Relaxed crystal structures

Mg2AgH (I-4m2), relaxed in r2SCAN:
{"group": "I-4m2", "cell": {"a": 3.11, "c": 12.719}, "sites": [["Ag", "2a", 0, 0, 0], ["Mg", "4e", 0, 0, 0.3507], ["H", "2c", 0, 0.5, 0.25]]}

CaMgAg2 (Fm-3m), relaxed in PBEsol:
{"group": "Fm-3m", "cell": {"a": 6.954}, "sites": [["Mg", "4a", 0, 0, 0], ["Ca", "4b", 0.5, 0.5, 0.5], ["Ag", "8c", 0.25, 0.25, 0.25]]}

LiMg2Ag (P4/mmm), relaxed in r2SCAN:
{"group": "P4/mmm", "cell": {"a": 3.362, "c": 6.675}, "sites": [["Ag", "1a", 0, 0, 0], ["Li", "1b", 0, 0, 0.5], ["Mg", "2h", 0.5, 0.5, 0.2385]]}

LiMgAgZn (F-43m), relaxed in r2SCAN:
{"group": "F-43m", "cell": {"a": 6.412}, "sites": [["Ag", "4a", 0, 0, 0], ["Zn", "4b", 0.5, 0.5, 0.5], ["Mg", "4c", 0.25, 0.25, 0.25], ["Li", "4d", 0.75, 0.75, 0.75]]}
